Relaxed structures from a DFT study of SiMe3(OH) adsorbed on bare Ru(0001)

They can include metastable forms and reference structures, such as a clean host or a free molecule. Learned potentials proposed many of the starting structures, and made any amorphous part.

A slab (C3H10ORu64Si), relaxed in r2SCAN+rVV10 with the first 32 atoms held:
79
Lattice="10.788 0 0 -5.394 9.3427 0 0 0 27" pbc="T T F"
Ru 0 1.557 5
Ru 2.697 1.557 5
Ru 5.394 1.557 5
Ru 8.091 1.557 5
Ru -1.349 3.893 5
Ru 1.349 3.893 5
Ru 4.045 3.893 5
Ru 6.743 3.893 5
Ru -2.697 6.229 5
Ru 0 6.229 5
Ru 2.697 6.229 5
Ru 5.394 6.229 5
Ru -4.045 8.564 5
Ru -1.349 8.564 5
Ru 1.349 8.564 5
Ru 4.045 8.564 5
Ru 1.349 0.779 7.126
Ru 4.045 0.779 7.126
Ru 6.743 0.779 7.126
Ru 9.44 0.779 7.126
Ru 0 3.114 7.126
Ru 2.697 3.114 7.126
Ru 5.394 3.114 7.126
Ru 8.091 3.114 7.126
Ru -1.349 5.45 7.126
Ru 1.349 5.45 7.126
Ru 4.045 5.45 7.126
Ru 6.743 5.45 7.126
Ru -2.697 7.786 7.126
Ru 0 7.786 7.126
Ru 2.697 7.786 7.126
Ru 5.394 7.786 7.126
Ru 5.401 1.55 9.249
Ru 8.102 1.551 9.248
Ru -1.338 3.888 9.249
Ru 1.358 3.887 9.247
Ru 4.054 3.886 9.248
Ru 6.752 3.885 9.244
Ru -2.687 6.225 9.25
Ru 0.011 6.223 9.246
Ru 2.704 6.224 9.245
Ru 5.404 6.224 9.246
Ru -4.037 8.561 9.249
Ru -1.339 8.561 9.241
Ru 1.358 8.557 9.247
Ru 4.055 8.561 9.24
Ru 0.011 1.552 9.254
Ru 2.705 1.553 9.252
Ru 1.354 0.78 11.336
Ru 4.077 0.776 11.29
Ru 6.748 0.773 11.299
Ru 9.421 0.771 11.29
Ru -0.007 3.132 11.297
Ru 2.716 3.134 11.299
Ru 5.403 3.108 11.294
Ru 8.093 3.108 11.293
Ru 1.353 5.45 11.298
Ru -1.342 5.453 11.297
Ru 4.05 5.454 11.296
Ru 6.747 5.452 11.297
Ru -2.685 7.756 11.288
Ru 0 7.785 11.299
Ru 2.709 7.786 11.3
Ru 5.385 7.754 11.287
O 1.399 0.604 13.55
H -4.272 9.036 13.716
H -0.189 3.369 13.92
H 2.831 3.405 13.887
H -1.093 2.068 14.701
H 3.779 2.13 14.663
C -0.198 2.69 14.784
C 2.87 2.729 14.753
Si 1.352 1.674 14.869
H 2.964 3.366 15.638
H -0.298 3.317 15.675
C 1.367 0.573 16.369
H -4.9 9.258 16.391
H -3.13 9.291 16.394
H 1.351 1.167 17.285

A slab (C3H10ORu64Si), relaxed in r2SCAN+rVV10 with the first 32 atoms held:
79
Lattice="10.788 0 0 -5.394 9.3427 0 0 0 27" pbc="T T F"
Ru 0 1.557 5
Ru 2.697 1.557 5
Ru 5.394 1.557 5
Ru 8.091 1.557 5
Ru -1.349 3.893 5
Ru 1.349 3.893 5
Ru 4.045 3.893 5
Ru 6.743 3.893 5
Ru -2.697 6.229 5
Ru 0 6.229 5
Ru 2.697 6.229 5
Ru 5.394 6.229 5
Ru -4.045 8.564 5
Ru -1.349 8.564 5
Ru 1.349 8.564 5
Ru 4.045 8.564 5
Ru 1.349 0.779 7.126
Ru 4.045 0.779 7.126
Ru 6.743 0.779 7.126
Ru 9.44 0.779 7.126
Ru 0 3.114 7.126
Ru 2.697 3.114 7.126
Ru 5.394 3.114 7.126
Ru 8.091 3.114 7.126
Ru -1.349 5.45 7.126
Ru 1.349 5.45 7.126
Ru 4.045 5.45 7.126
Ru 6.743 5.45 7.126
Ru -2.697 7.786 7.126
Ru 0 7.786 7.126
Ru 2.697 7.786 7.126
Ru 5.394 7.786 7.126
Ru 0.008 1.553 9.245
Ru 2.707 1.553 9.248
Ru 5.403 1.555 9.249
Ru 8.102 1.553 9.247
Ru -1.339 3.886 9.246
Ru 1.358 3.887 9.247
Ru 6.75 3.886 9.241
Ru -2.689 6.222 9.25
Ru 0.01 6.222 9.249
Ru 5.401 6.223 9.249
Ru -4.037 8.558 9.246
Ru -1.337 8.56 9.244
Ru 1.359 8.558 9.248
Ru 4.053 8.558 9.24
Ru 4.053 3.888 9.251
Ru 2.707 6.222 9.254
Ru 1.347 0.773 11.297
Ru 4.055 0.774 11.294
Ru 6.749 0.777 11.299
Ru 9.445 0.769 11.3
Ru 0.003 3.11 11.298
Ru 2.69 3.088 11.299
Ru 5.412 3.089 11.29
Ru 8.092 3.115 11.299
Ru -1.349 5.443 11.297
Ru 1.329 5.447 11.298
Ru 4.047 5.444 11.336
Ru 6.774 5.454 11.289
Ru -2.696 7.781 11.297
Ru 0.006 7.788 11.293
Ru 2.694 7.806 11.29
Ru 5.417 7.809 11.287
O 4.208 5.497 13.551
H 4.85 6.199 13.721
H 2.548 2.824 13.891
H 1.015 5.426 13.89
H 4.121 2.678 14.683
H 1.65 6.878 14.671
C 3.138 3.146 14.76
C 1.583 5.79 14.757
Si 3.255 4.992 14.864
H 2.632 2.744 15.644
H 0.985 5.554 15.643
H 5.186 5.118 16.409
C 4.188 5.56 16.37
H 4.296 6.648 16.386
H 3.661 5.273 17.283

A slab (C3H10ORu64Si), relaxed in r2SCAN+rVV10 with the first 32 atoms held:
79
Lattice="10.788 0 0 -5.394 9.3427 0 0 0 27" pbc="T T F"
Ru 0 1.557 5
Ru 2.697 1.557 5
Ru 5.394 1.557 5
Ru 8.091 1.557 5
Ru -1.349 3.893 5
Ru 1.349 3.893 5
Ru 4.045 3.893 5
Ru 6.743 3.893 5
Ru -2.697 6.229 5
Ru 0 6.229 5
Ru 2.697 6.229 5
Ru 5.394 6.229 5
Ru -4.045 8.564 5
Ru -1.349 8.564 5
Ru 1.349 8.564 5
Ru 4.045 8.564 5
Ru 1.349 0.779 7.126
Ru 4.045 0.779 7.126
Ru 6.743 0.779 7.126
Ru 9.44 0.779 7.126
Ru 0 3.114 7.126
Ru 2.697 3.114 7.126
Ru 5.394 3.114 7.126
Ru 8.091 3.114 7.126
Ru -1.349 5.45 7.126
Ru 1.349 5.45 7.126
Ru 4.045 5.45 7.126
Ru 6.743 5.45 7.126
Ru -2.697 7.786 7.126
Ru 0 7.786 7.126
Ru 2.697 7.786 7.126
Ru 5.394 7.786 7.126
Ru 0.01 1.554 9.25
Ru 2.706 1.554 9.249
Ru 5.404 1.553 9.246
Ru 8.099 1.553 9.244
Ru -1.338 3.888 9.242
Ru 4.054 3.888 9.243
Ru 6.752 3.886 9.248
Ru 5.401 6.222 9.249
Ru -4.037 8.56 9.242
Ru -1.339 8.56 9.245
Ru 1.359 8.558 9.24
Ru 4.054 8.559 9.247
Ru 1.357 3.886 9.253
Ru -2.686 6.221 9.251
Ru 0.011 6.221 9.252
Ru 2.705 6.222 9.252
Ru 1.352 0.773 11.295
Ru 4.055 0.773 11.297
Ru 6.746 0.769 11.301
Ru 9.442 0.776 11.297
Ru -0.009 3.086 11.297
Ru 2.713 3.09 11.298
Ru 5.401 3.113 11.297
Ru 8.095 3.114 11.297
Ru 6.747 5.442 11.299
Ru -1.369 5.454 11.291
Ru 1.356 5.451 11.337
Ru 4.077 5.455 11.29
Ru -2.686 7.783 11.296
Ru -0.009 7.807 11.286
Ru 2.715 7.805 11.289
Ru 5.395 7.783 11.295
O 1.38 5.594 13.555
H 1.119 6.507 13.732
H 2.76 2.763 13.843
H -0.262 2.864 13.937
H 3.751 4.008 14.618
C 2.829 3.429 14.716
C -0.236 3.534 14.807
H -1.119 4.175 14.752
Si 1.337 4.516 14.867
H 2.921 2.778 15.591
H -0.329 2.9 15.695
C 1.407 5.606 16.374
H 2.317 6.209 16.384
H 0.55 6.282 16.419
H 1.396 5.005 17.286

A slab (C3H10ORu64Si), relaxed in rev-vdW-DF2 with the first 32 atoms held:
79
Lattice="10.8452 0 0 -5.4226 9.3922 0 0 0 27.1431" pbc="T T F"
Ru 0 1.565 5.026
Ru 2.711 1.565 5.026
Ru 5.423 1.565 5.026
Ru 8.134 1.565 5.026
Ru -1.356 3.914 5.026
Ru 1.356 3.914 5.026
Ru 4.066 3.914 5.026
Ru 6.779 3.914 5.026
Ru -2.711 6.262 5.026
Ru 0 6.262 5.026
Ru 2.711 6.262 5.026
Ru 5.423 6.262 5.026
Ru -4.066 8.609 5.026
Ru -1.356 8.609 5.026
Ru 1.356 8.609 5.026
Ru 4.066 8.609 5.026
Ru 1.356 0.783 7.164
Ru 4.066 0.783 7.164
Ru 6.779 0.783 7.164
Ru 9.49 0.783 7.164
Ru 0 3.131 7.164
Ru 2.711 3.131 7.164
Ru 5.423 3.131 7.164
Ru 8.134 3.131 7.164
Ru -1.356 5.479 7.164
Ru 1.356 5.479 7.164
Ru 4.066 5.479 7.164
Ru 6.779 5.479 7.164
Ru -2.711 7.827 7.164
Ru 0 7.827 7.164
Ru 2.711 7.827 7.164
Ru 5.423 7.827 7.164
Ru 0.008 1.562 9.302
Ru 2.718 1.562 9.3
Ru 5.427 1.56 9.296
Ru 8.143 1.56 9.296
Ru -1.347 3.909 9.296
Ru 1.363 3.909 9.293
Ru 4.074 3.908 9.295
Ru 6.786 3.907 9.29
Ru -2.704 6.261 9.297
Ru 0.008 6.258 9.294
Ru 2.717 6.258 9.293
Ru 5.43 6.259 9.294
Ru -4.061 8.607 9.298
Ru -1.349 8.607 9.289
Ru 1.363 8.604 9.295
Ru 4.075 8.607 9.288
Ru 1.36 0.789 11.399
Ru 4.096 0.781 11.351
Ru 6.782 0.778 11.36
Ru 9.469 0.778 11.352
Ru 5.428 3.127 11.355
Ru 8.136 3.126 11.355
Ru -0.007 3.151 11.355
Ru 2.727 3.152 11.357
Ru -1.35 5.481 11.358
Ru 1.359 5.476 11.359
Ru 4.069 5.481 11.357
Ru 6.781 5.481 11.358
Ru -2.7 7.799 11.351
Ru -0.002 7.827 11.36
Ru 2.721 7.828 11.361
Ru 5.413 7.797 11.35
O 1.392 0.588 13.618
H -4.257 9.04 13.756
H -0.161 3.337 14.105
H 2.917 3.313 14.079
H -1.08 2.04 14.904
H 3.824 2.007 14.878
C 2.92 2.63 14.948
Si 1.372 1.597 15.007
C -0.166 2.65 14.97
H -0.23 3.273 15.878
H 2.997 3.258 15.85
C 1.365 0.404 16.448
H -3.167 9.149 16.437
H -4.951 9.154 16.435
H 1.363 0.953 17.403

A slab (C3H10ORu64Si), relaxed in vdW-DF2 with the first 32 atoms held:
79
Lattice="11.1785 0 0 -5.5893 9.6809 0 0 0 27.9774" pbc="T T F"
Ru 0 1.613 5.181
Ru 2.795 1.613 5.181
Ru 5.589 1.613 5.181
Ru 8.384 1.613 5.181
Ru -1.398 4.034 5.181
Ru 1.398 4.034 5.181
Ru 4.191 4.034 5.181
Ru 6.987 4.034 5.181
Ru -2.795 6.455 5.181
Ru 0 6.455 5.181
Ru 2.795 6.455 5.181
Ru 5.589 6.455 5.181
Ru -4.191 8.874 5.181
Ru -1.398 8.874 5.181
Ru 1.398 8.874 5.181
Ru 4.191 8.874 5.181
Ru 1.398 0.807 7.384
Ru 4.191 0.807 7.384
Ru 6.987 0.807 7.384
Ru 9.782 0.807 7.384
Ru 0 3.227 7.384
Ru 2.795 3.227 7.384
Ru 5.589 3.227 7.384
Ru 8.384 3.227 7.384
Ru -1.398 5.647 7.384
Ru 1.398 5.647 7.384
Ru 4.191 5.647 7.384
Ru 6.987 5.647 7.384
Ru -2.795 8.068 7.384
Ru 0 8.068 7.384
Ru 2.795 8.068 7.384
Ru 5.589 8.068 7.384
Ru 0.01 1.61 9.59
Ru 2.798 1.61 9.589
Ru 5.593 1.609 9.581
Ru 8.392 1.609 9.581
Ru -1.39 4.029 9.581
Ru 1.404 4.03 9.576
Ru 4.198 4.028 9.58
Ru 6.993 4.028 9.575
Ru -2.789 6.453 9.581
Ru 0.007 6.451 9.579
Ru 2.799 6.452 9.578
Ru 5.596 6.452 9.579
Ru -4.186 8.874 9.586
Ru -1.391 8.872 9.574
Ru 1.404 8.869 9.58
Ru 4.199 8.872 9.573
Ru 4.222 0.805 11.698
Ru 6.989 0.801 11.706
Ru 9.757 0.804 11.697
Ru 5.592 3.224 11.702
Ru 8.388 3.222 11.702
Ru -0.009 3.25 11.7
Ru 2.811 3.251 11.701
Ru -1.392 5.65 11.705
Ru 1.4 5.642 11.706
Ru 4.193 5.649 11.704
Ru 6.989 5.65 11.704
Ru -2.782 8.037 11.697
Ru 5.578 8.034 11.696
Ru -0.004 8.069 11.707
Ru 2.805 8.07 11.707
Ru 1.4 0.816 11.754
O 1.39 0.593 14.104
H -4.368 9.323 14.219
H 3.045 3.224 14.704
H -0.069 3.364 14.699
Si 1.407 1.54 15.548
H 3.879 1.874 15.478
H -1.027 2.096 15.468
C 3.005 2.527 15.548
C -0.097 2.666 15.542
H 3.09 3.117 16.466
H -0.134 3.261 16.46
H -3.395 9.296 16.939
H -5.164 9.378 16.923
C 1.339 0.297 16.963
H 1.352 0.811 17.928
